Relaxed structures from a DFT study of these cases:
- Co (P63/mmc)
- pseudomorphic Co on bare cubic TaN(100)

They can include metastable forms and reference structures, such as a clean host or a free molecule. Learned potentials proposed many of the starting structures, and made any amorphous part.

Whole layers (CoN3Ta3, net moment 2.2 μB), relaxed in r2SCAN+rVV10 with the first 2 atoms held:
7
Lattice="3.1022 0 0 0 3.1022 0 0 0 26.5" pbc="T T F"
Ta 0 0 2
N 1.551 1.551 2
N 0 0 4.058
Ta 1.551 1.551 4.273
Ta 0 0 6.374
N 1.551 1.551 6.544
Co 0 1.551 8.473

Whole layers (CoN3Ta3, net moment 1.2 μB), relaxed in PBEsol with the first 2 atoms held:
7
Lattice="3.1022 0 0 0 3.1022 0 0 0 26.5" pbc="T T F"
Ta 0 0 2
N 1.551 1.551 2
Ta 1.552 1.551 4.113
N 0 3.102 4.262
N 1.551 1.551 6.267
Ta 0.001 3.102 6.636
Co 1.553 1.55 8.161

Whole layers (CoN3Ta3, net moment 1.1 μB), relaxed in rev-vdW-DF2 with the first 2 atoms held:
7
Lattice="3.1022 0 0 0 3.1022 0 0 0 26.5" pbc="T T F"
Ta 0 0 2
N 1.551 1.551 2
Ta 1.55 1.552 4.131
N 3.101 0.001 4.305
N 1.55 1.553 6.314
Ta 3.101 0.002 6.723
Co 1.549 1.553 8.262

Whole layers (CoN3Ta3, net moment 1.2 μB), relaxed in RPBE with the first 2 atoms held:
7
Lattice="3.1022 0 0 0 3.1022 0 0 0 26.5" pbc="T T F"
Ta 0 0 2
N 1.551 1.551 2
Ta 1.933 1.169 4.267
N 0.402 2.7 4.734
N 1.955 1.148 6.544
Ta 0.396 2.706 6.972
Co 1.951 1.152 8.565

Whole layers (CoN3Ta3, net moment 1.9 μB), relaxed in r2SCAN+rVV10 with the first 2 atoms held:
7
Lattice="3.1022 0 0 0 3.1022 0 0 0 26.5" pbc="T T F"
Ta 0 0 2
N 1.551 1.551 2
Ta 1.548 1.554 4.121
N 3.099 0.003 4.275
N 1.548 1.554 6.267
Ta 3.099 0.003 6.772
Co 1.548 1.554 8.309

Whole layers (CoN3Ta3, net moment 1.8 μB), relaxed in r2SCAN+rVV10 with the first 2 atoms held:
7
Lattice="3.1022 0 0 0 3.1022 0 0 0 26.5" pbc="T T F"
Ta 0 0 2
N 1.551 1.551 2
Ta 1.507 1.595 4.12
N 3.053 0.05 4.275
N 1.501 1.601 6.267
Ta 3.055 0.047 6.768
Co 1.503 1.599 8.305

Whole layers (CoN3Ta3, net moment 1.2 μB), relaxed in r2SCAN+rVV10 with the first 2 atoms held:
7
Lattice="3.1022 0 0 0 3.1022 0 0 0 26.5" pbc="T T F"
Ta 0 0 2
N 1.551 1.551 2
Ta 1.922 1.18 4.114
N 0.386 2.716 4.408
N 1.93 1.172 6.292
Ta 0.367 2.735 6.729
Co 1.925 1.177 8.292

Whole layers (Co2N3Ta3, net moment 4.2 μB), relaxed in r2SCAN+rVV10 with the first 2 atoms held:
8
Lattice="3.1022 0 0 0 3.1022 0 0 0 26.5" pbc="T T F"
Ta 0 0 2
N 1.551 1.551 2
Ta 1.551 1.551 4.111
N 0 0 4.287
N 1.551 1.551 6.294
Ta 0 0 6.709
Co 1.551 1.551 8.361
Co 0 0 9.267

Whole layers (Co2N3Ta3, net moment 3.1 μB), relaxed in r2SCAN+rVV10 with the first 2 atoms held:
8
Lattice="3.1022 0 0 0 3.1022 0 0 0 26.5" pbc="T T F"
Ta 0 0 2
N 1.551 1.551 2
Ta 1.551 1.551 4.138
N 0 0 4.232
N 1.551 1.551 6.28
Ta 0 0 6.892
Co 1.551 0 9.022
Co 0 1.551 9.022

Whole layers (Co2N3Ta3, net moment 3.4 μB), relaxed in PBEsol with the first 2 atoms held:
8
Lattice="3.1022 0 0 0 3.1022 0 0 0 26.5" pbc="T T F"
Ta 0 0 2
N 1.551 1.551 2
Ta 1.549 1.553 4.115
N 3.1 0.002 4.226
N 1.549 1.554 6.286
Ta 3.1 0.002 6.629
Co 1.548 1.554 8.268
Co 3.098 0.004 9.154

Whole layers (Co2N3Ta3, net moment 3.5 μB), relaxed in rev-vdW-DF2 with the first 2 atoms held:
8
Lattice="3.1022 0 0 0 3.1022 0 0 0 26.5" pbc="T T F"
Ta 0 0 2
N 1.551 1.551 2
Ta 1.94 1.163 4.215
N 0.398 2.704 4.694
N 1.935 1.167 6.526
Ta 0.376 2.726 6.866
Co 1.94 1.162 8.563
Co 0.391 2.712 9.521

Whole layers (Co2N3Ta3, net moment 3.6 μB), relaxed in RPBE with the first 2 atoms held:
8
Lattice="3.1022 0 0 0 3.1022 0 0 0 26.5" pbc="T T F"
Ta 0 0 2
N 1.551 1.551 2
Ta 1.899 1.203 4.277
N 0.348 2.754 4.845
N 1.894 1.208 6.68
Ta 0.339 2.763 7.018
Co 1.896 1.206 8.76
Co 0.346 2.756 9.768

Whole layers (Co2N3Ta3, net moment 3.9 μB), relaxed in r2SCAN+rVV10 with the first 2 atoms held:
8
Lattice="3.1022 0 0 0 3.1022 0 0 0 26.5" pbc="T T F"
Ta 0 0 2
N 1.551 1.551 2
Ta 1.965 1.138 4.16
N 0.426 2.677 4.57
N 1.965 1.138 6.403
Ta 0.407 2.696 6.77
Co 1.968 1.135 8.463
Co 0.42 2.683 9.421

Whole layers (Co3N3Ta3, net moment 5.6 μB), relaxed in r2SCAN+rVV10 with the first 2 atoms held:
9
Lattice="3.1022 0 0 0 3.1022 0 0 0 26.5" pbc="T T F"
Ta 0 0 2
N 1.551 1.551 2
Ta 2.046 1.551 4.203
N 0.512 0 4.698
N 2.055 1.551 6.498
Ta 0.496 0 6.853
Co 2.049 1.551 8.506
Co 0.5 0 9.812
Co 2.049 1.551 10.834

Whole layers (Co3N3Ta3, net moment 5.5 μB), relaxed in r2SCAN+rVV10 with the first 2 atoms held:
9
Lattice="3.1022 0 0 0 3.1022 0 0 0 26.5" pbc="T T F"
Ta 0 0 2
N 1.551 1.551 2
Ta 1.551 1.551 4.145
N 0 0 4.231
N 1.551 1.551 6.269
Ta 0 0 6.872
Co 1.551 0 9.071
Co 0 1.551 9.071
Co 0 0 10.943

Whole layers (Co3N3Ta3, net moment 5.4 μB), relaxed in r2SCAN+rVV10 with the first 2 atoms held:
9
Lattice="3.1022 0 0 0 3.1022 0 0 0 26.5" pbc="T T F"
Ta 0 0 2
N 1.551 1.551 2
Ta 1.551 1.551 4.145
N 0 0 4.226
N 1.551 1.551 6.266
Ta 0 0 6.886
Co 1.551 0 9.052
Co 0 1.551 9.052
Co 1.551 1.551 10.906

Whole layers (Co3N3Ta3, net moment 4.4 μB), relaxed in PBEsol with the first 2 atoms held:
9
Lattice="3.1022 0 0 0 3.1022 0 0 0 26.5" pbc="T T F"
Ta 0 0 2
N 1.551 1.551 2
Ta 1.552 1.552 4.112
N 0 0.002 4.251
N 1.55 1.554 6.275
Ta 3.101 0.003 6.589
Co 1.554 1.551 8.169
Co 0.002 0.001 9.436
Co 1.553 1.552 10.416

Whole layers (Co3N3Ta3, net moment 4.6 μB), relaxed in rev-vdW-DF2 with the first 2 atoms held:
9
Lattice="3.1022 0 0 0 3.1022 0 0 0 26.5" pbc="T T F"
Ta 0 0 2
N 1.551 1.551 2
Ta 1.93 1.173 4.215
N 0.389 2.714 4.686
N 1.933 1.17 6.504
Ta 0.377 2.725 6.853
Co 1.94 1.163 8.474
Co 0.385 2.719 9.807
Co 1.935 1.168 10.776

Whole layers (Co3N3Ta3, net moment 5 μB), relaxed in RPBE with the first 2 atoms held:
9
Lattice="3.1022 0 0 0 3.1022 0 0 0 26.5" pbc="T T F"
Ta 0 0 2
N 1.551 1.551 2
Ta 1.905 1.197 4.274
N 0.358 2.743 4.821
N 1.907 1.194 6.65
Ta 0.352 2.749 6.997
Co 1.905 1.196 8.674
Co 0.353 2.747 10.045
Co 1.904 1.197 11.063

Whole layers (Co3N3Ta3, net moment 5.8 μB), relaxed in r2SCAN+rVV10 with the first 2 atoms held:
9
Lattice="3.1022 0 0 0 3.1022 0 0 0 26.5" pbc="T T F"
Ta 0 0 2
N 1.551 1.551 2
Ta 1.958 1.145 4.152
N 0.42 2.684 4.563
N 1.959 1.145 6.407
Ta 0.399 2.706 6.763
Co 1.96 1.145 8.411
Co 0.408 2.697 9.711
Co 1.957 1.147 10.741
